Relaxed crystal structures

BaSc4Ru4 (I4/mmm), relaxed in r2SCAN:
{"group": "I4/mmm", "cell": {"a": 4.51, "c": 17.664}, "sites": [["Ba", "2a", 0, 0, 0], ["Sc", "8g", 0, 0.5, 0.1605], ["Ru", "4e", 0, 0, 0.2502], ["Ru", "4e", 0, 0, 0.4282]]}

BaSc5Ru4 (P4/nmm), relaxed in PBEsol:
{"group": "P4/nmm", "origin": 2, "cell": {"a": 4.481, "c": 22.23}, "sites": [["Sc", "2a", 0.75, 0.25, 0], ["Sc", "4f", 0.75, 0.25, 0.1415], ["Sc", "4f", 0.75, 0.25, 0.2806], ["Ru", "2c", 0.25, 0.25, 0.0715], ["Ru", "2c", 0.25, 0.25, 0.9285], ["Ru", "2c", 0.25, 0.25, 0.2176], ["Ru", "2c", 0.25, 0.25, 0.7835], ["Ba", "2c", 0.25, 0.25, 0.4267]]}

BaSc4Ru4 (Pmmn), relaxed in r2SCAN:
{"group": "Pmmn", "origin": 2, "cell": {"a": 6.391, "b": 4.451, "c": 12.902}, "sites": [["Ba", "2a", 0.25, 0.25, 0.4717], ["Ru", "4f", -0.0043, 0.25, 0.2672], ["Ru", "4f", -0.0003, 0.25, 0.9123], ["Sc", "2b", 0.25, 0.75, 0.2535], ["Sc", "2a", 0.25, 0.25, 0.7395], ["Sc", "2a", 0.25, 0.25, 0.0863], ["Sc", "2b", 0.25, 0.75, 0.9087]]}

Ba3Sc10Ru8 (P4/mmm), relaxed in r2SCAN:
{"group": "P4/mmm", "cell": {"a": 4.53, "c": 26.245}, "sites": [["Sc", "2f", 0, 0.5, 0], ["Sc", "4i", 0, 0.5, 0.1205], ["Sc", "4i", 0, 0.5, 0.2386], ["Ru", "2g", 0, 0, 0.0612], ["Ru", "2h", 0.5, 0.5, 0.0608], ["Ru", "2g", 0, 0, 0.1856], ["Ru", "2h", 0.5, 0.5, 0.1846], ["Ba", "2g", 0, 0, 0.3685], ["Ba", "1d", 0.5, 0.5, 0.5]]}

Y2Sc3Ru4 (I4/mmm), relaxed in r2SCAN:
{"group": "I4/mmm", "cell": {"a": 3.273, "c": 31.942}, "sites": [["Sc", "2a", 0, 0, 0], ["Sc", "4e", 0, 0, 0.0979], ["Y", "4e", 0, 0, 0.1995], ["Ru", "4e", 0, 0, 0.4507], ["Ru", "4e", 0, 0, 0.3513]]}

SrSc4Ru4 (P4/nmm), relaxed in r2SCAN:
{"group": "P4/nmm", "origin": 2, "cell": {"a": 4.556, "c": 17.349}, "sites": [["Sc", "2c", 0.25, 0.25, 0.0032], ["Sc", "2c", 0.25, 0.25, 0.1891], ["Sc", "2c", 0.25, 0.25, 0.824], ["Sc", "2c", 0.25, 0.25, 0.6523], ["Sr", "2c", 0.25, 0.25, 0.4081], ["Ru", "4f", 0.75, 0.25, 0.0914], ["Ru", "4f", 0.75, 0.25, 0.2755]]}

Ba3Sc10Ru8 (Cmcm), relaxed in r2SCAN:
{"group": "Cmcm", "cell": {"a": 4.538, "b": 103.156, "c": 4.539}, "sites": [["Sc", "4c", 0, 0.9872, 0.25], ["Sc", "4c", 0, 0.5128, 0.25], ["Sc", "4c", 0, 0.9571, 0.25], ["Sc", "4c", 0, 0.5429, 0.25], ["Sc", "4c", 0, 0.9265, 0.25], ["Sc", "4c", 0, 0.5735, 0.25], ["Sc", "4c", 0, 0.8959, 0.25], ["Sc", "4c", 0, 0.6041, 0.25], ["Sc", "4c", 0, 0.8658, 0.25], ["Sc", "4c", 0, 0.6342, 0.25], ["Ru", "4c", 0, 0.0264, 0.25], ["Ru", "4c", 0, 0.4736, 0.25], ["Ru", "4c", 0, 0.0579, 0.25], ["Ru", "4c", 0, 0.442, 0.25], ["Ru", "4c", 0, 0.089, 0.25], ["Ru", "4c", 0, 0.411, 0.25], ["Ru", "4c", 0, 0.1207, 0.25], ["Ru", "4c", 0, 0.3795, 0.25], ["Ba", "4c", 0, 0.1673, 0.25], ["Ba", "4c", 0, 0.2992, 0.25], ["Ba", "4c", 0, 0.2337, 0.25]]}

Ba3Sc10Ru8 (P4/mmm), relaxed in r2SCAN:
{"group": "P4/mmm", "cell": {"a": 4.522, "c": 26.474}, "sites": [["Sc", "1a", 0, 0, 0], ["Sc", "1c", 0.5, 0.5, 0], ["Sc", "2g", 0, 0, 0.1186], ["Sc", "2h", 0.5, 0.5, 0.1204], ["Sc", "2g", 0, 0, 0.2339], ["Sc", "2h", 0.5, 0.5, 0.24], ["Ru", "4i", 0, 0.5, 0.0606], ["Ru", "4i", 0, 0.5, 0.1837], ["Ba", "2g", 0, 0, 0.3702], ["Ba", "1d", 0.5, 0.5, 0.5]]}
